Relaxed surfaces of LaMg2Pd (Cmcm)

Miller indices refer to the conventional cell with roughly a = 4.3 Å, b = 10.5 Å, c = 8.3 Å. A slab's termination, or an adsorbate's site, needn't be the most stable one. Unless it was free, the lattice is the bulk crystal's, which may come from another functional.

A (001) slab (2 La, 4 Mg and 2 Pd atoms), relaxed in RPBE:
8
Lattice="4.3975 0 0 2.1988 5.3153 0 0 0 23.2063" pbc="T T F"
Mg 4.398 3.611 7.943
Pd 2.199 2.9 9.445
La 4.398 0.615 9.534
Mg 4.398 3.695 11.166
Mg 2.199 1.621 12.04
La 2.199 4.701 13.673
Pd 4.398 2.415 13.761
Mg 2.199 1.704 15.263

A (001) slab with CO added as an adsorbate (1 C, 4 La, 8 Mg, 1 O and 4 Pd atoms), relaxed in RPBE with the first 8 atoms held:
18
Lattice="2.1988 5.3153 0 -6.5963 5.3153 0 0 0 23.2063" pbc="T T F"
Mg -4.398 3.611 6.693
Mg 0 3.611 6.693
Pd -2.199 2.9 8.195
Pd -4.398 8.215 8.195
La 0 0.615 8.284
La -2.199 5.93 8.284
Mg -4.398 3.695 9.916
Mg 0 3.695 9.916
Mg -0.041 6.931 10.786
Mg -4.372 6.954 10.817
Pd -0.089 2.431 12.376
La -4.353 10.069 12.406
Pd -2.228 7.683 12.499
La -2.105 4.622 12.767
C 0.08 4.17 13.846
Mg -0.028 6.716 13.971
Mg -4.512 7.369 14.143
O 1.235 4.014 14.528

A (001) slab with CO added as an adsorbate (1 C, 4 La, 8 Mg, 1 O and 4 Pd atoms), relaxed in RPBE with the first 8 atoms held:
18
Lattice="2.1988 5.3153 0 -6.5963 5.3153 0 0 0 23.2063" pbc="T T F"
Mg -4.398 3.611 6.693
Mg 0 3.611 6.693
Pd -2.199 2.9 8.195
Pd -4.398 8.215 8.195
La 0 0.615 8.284
La -2.199 5.93 8.284
Mg -4.398 3.695 9.916
Mg 0 3.695 9.916
Mg -4.411 6.921 10.815
Mg 0.022 6.95 10.804
La -2.195 4.741 12.38
Pd 0.015 2.334 12.478
Pd -2.27 7.842 12.455
La -4.438 9.958 12.716
C -4.103 4.376 13.793
Mg -2.323 1.971 14.049
Mg -4.335 6.686 14
O -5.112 4.724 14.601

A (001) slab (4 La, 8 Mg and 4 Pd atoms), relaxed in RPBE with the first 8 atoms held:
16
Lattice="2.1988 5.3153 0 -6.5963 5.3153 0 0 0 23.2063" pbc="T T F"
Mg -4.398 3.611 6.693
Mg 0 3.611 6.693
Pd -2.199 2.9 8.195
Pd -4.398 8.215 8.195
La 0 0.615 8.284
La -2.199 5.93 8.284
Mg -4.398 3.695 9.916
Mg 0 3.695 9.916
Mg -4.395 6.926 10.793
Mg 0.006 6.926 10.791
La -2.192 4.692 12.414
La -4.391 10.006 12.414
Pd -0.003 2.398 12.511
Pd -2.193 7.713 12.513
Mg -4.395 7.015 14.009
Mg 0.005 7.018 14.012
